Relaxed surfaces of Cu9O2 (C2/m)

Miller indices refer to the conventional cell with roughly a = 20.3 Å, b = 3.7 Å, c = 6.8 Å, beta = 93.4°. A slab's termination, or an adsorbate's site, needn't be the most stable one. Unless it was free, the lattice is the bulk crystal's, which may come from another functional.

A (100) slab (18 Cu and 4 O atoms), relaxed in r2SCAN:
22
Lattice="3.6642 0 0 0 6.8796 0 0 0 22.2126" pbc="T T F"
O 0 1.371 7.113
O 0 4.59 7.106
Cu 0 6.419 7.251
Cu 1.832 1.537 7.356
Cu 1.832 4.425 7.358
Cu 1.832 6.423 9.232
Cu 0 1.318 9.262
Cu 0 4.649 9.26
Cu 1.832 2.984 9.409
Cu 0 6.424 11.041
Cu 1.832 1.264 11.106
Cu 1.832 4.704 11.106
Cu 0 2.983 11.172
Cu 1.832 6.423 12.803
Cu 0 1.209 12.951
Cu 1.832 2.984 12.981
Cu 0 4.758 12.952
Cu 1.832 0.99 14.856
Cu 1.832 4.982 14.854
Cu 0 2.988 14.962
O 0 1.157 15.099
O 0 4.817 15.106

A (100) slab with H added as an adsorbate (36 Cu, 1 H and 8 O atoms), relaxed in r2SCAN with the first 26 atoms held:
45
Lattice="-7.3285 0 0 -3.6642 -6.8796 0 0 0 22.2126" pbc="T T F"
O -7.328 -5.509 5.863
O -3.664 -5.509 5.863
O -7.328 -2.29 5.856
O -3.664 -2.29 5.856
Cu -7.328 -0.46 6.001
Cu -3.664 -0.46 6.001
Cu -9.161 -5.342 6.106
Cu -5.496 -5.342 6.106
Cu -5.496 -2.454 6.108
Cu -1.832 -2.454 6.108
Cu -7.328 -5.561 8.012
Cu -3.664 -5.561 8.012
Cu -7.328 -2.231 8.01
Cu -3.664 -2.231 8.01
Cu -5.496 -0.457 7.982
Cu -1.832 -0.457 7.982
Cu -9.161 -3.896 8.159
Cu -5.496 -3.896 8.159
Cu -7.328 -0.456 9.791
Cu -3.664 -0.456 9.791
Cu -9.161 -5.616 9.856
Cu -5.496 -5.616 9.856
Cu -7.328 -3.896 9.922
Cu -3.664 -3.896 9.922
Cu -5.496 -2.176 9.856
Cu -1.832 -2.176 9.856
Cu -3.664 -2.129 11.62
Cu -5.484 -0.462 11.562
Cu -1.845 -0.462 11.562
Cu -7.328 -5.678 11.708
Cu -3.664 -5.673 11.706
Cu -9.152 -3.883 11.717
Cu -5.505 -3.883 11.717
Cu -7.328 -2.101 11.749
Cu -3.664 -3.855 13.42
Cu -5.441 -1.955 13.538
Cu -1.887 -1.955 13.538
Cu -9.18 -5.886 13.601
Cu -5.477 -5.886 13.601
Cu -7.328 -3.914 13.712
O -7.328 -5.744 13.848
O -3.664 -5.724 13.917
O -7.328 -2.098 13.853
O -3.664 -2.088 14.462
H -3.664 -2.16 15.423

A (100) slab with H added as an adsorbate (36 Cu, 1 H and 8 O atoms), relaxed in r2SCAN with the first 26 atoms held:
45
Lattice="-7.3285 0 0 -3.6642 -6.8796 0 0 0 22.2126" pbc="T T F"
O -7.328 -5.509 5.863
O -3.664 -5.509 5.863
O -7.328 -2.29 5.856
O -3.664 -2.29 5.856
Cu -7.328 -0.46 6.001
Cu -3.664 -0.46 6.001
Cu -9.161 -5.342 6.106
Cu -5.496 -5.342 6.106
Cu -5.496 -2.454 6.108
Cu -1.832 -2.454 6.108
Cu -7.328 -5.561 8.012
Cu -3.664 -5.561 8.012
Cu -7.328 -2.231 8.01
Cu -3.664 -2.231 8.01
Cu -5.496 -0.457 7.982
Cu -1.832 -0.457 7.982
Cu -9.161 -3.896 8.159
Cu -5.496 -3.896 8.159
Cu -7.328 -0.456 9.791
Cu -3.664 -0.456 9.791
Cu -9.161 -5.616 9.856
Cu -5.496 -5.616 9.856
Cu -7.328 -3.896 9.922
Cu -3.664 -3.896 9.922
Cu -5.496 -2.176 9.856
Cu -1.832 -2.176 9.856
Cu -3.664 -5.668 11.646
Cu -5.506 -0.452 11.577
Cu -1.823 -0.452 11.578
Cu -7.329 -5.689 11.736
Cu -9.141 -3.907 11.709
Cu -5.517 -3.907 11.709
Cu -7.329 -2.114 11.704
Cu -3.664 -2.098 11.663
Cu -3.665 -3.917 13.314
Cu -9.222 -5.846 13.628
Cu -5.437 -5.845 13.627
Cu -5.445 -1.983 13.6
Cu -1.885 -1.983 13.6
Cu -7.329 -3.855 13.715
O -7.33 -5.674 13.803
O -7.329 -2.015 13.87
O -3.665 -2.162 14.062
O -3.665 -6.153 14.367
H -7.33 -0.253 14.405

A (100) slab (36 Cu and 8 O atoms), relaxed in r2SCAN with the first 26 atoms held:
44
Lattice="-7.3285 0 0 -3.6642 -6.8796 0 0 0 22.2126" pbc="T T F"
O -7.328 -5.509 5.863
O -3.664 -5.509 5.863
O -7.328 -2.29 5.856
O -3.664 -2.29 5.856
Cu -7.328 -0.46 6.001
Cu -3.664 -0.46 6.001
Cu -9.161 -5.342 6.106
Cu -5.496 -5.342 6.106
Cu -5.496 -2.454 6.108
Cu -1.832 -2.454 6.108
Cu -7.328 -5.561 8.012
Cu -3.664 -5.561 8.012
Cu -7.328 -2.231 8.01
Cu -3.664 -2.231 8.01
Cu -5.496 -0.457 7.982
Cu -1.832 -0.457 7.982
Cu -9.161 -3.896 8.159
Cu -5.496 -3.896 8.159
Cu -7.328 -0.456 9.791
Cu -3.664 -0.456 9.791
Cu -9.161 -5.616 9.856
Cu -5.496 -5.616 9.856
Cu -7.328 -3.896 9.922
Cu -3.664 -3.896 9.922
Cu -5.496 -2.176 9.856
Cu -1.832 -2.176 9.856
Cu -5.497 -0.457 11.55
Cu -1.832 -0.457 11.55
Cu -7.328 -5.672 11.698
Cu -3.664 -5.671 11.698
Cu -9.161 -3.895 11.728
Cu -5.496 -3.895 11.728
Cu -7.328 -2.12 11.7
Cu -3.664 -2.119 11.699
Cu -9.161 -5.891 13.601
Cu -5.496 -5.891 13.601
Cu -5.495 -1.908 13.595
Cu -1.833 -1.908 13.595
Cu -7.328 -3.897 13.706
Cu -3.664 -3.898 13.707
O -7.328 -5.727 13.838
O -3.664 -5.729 13.841
O -7.328 -2.068 13.847
O -3.664 -2.069 13.858
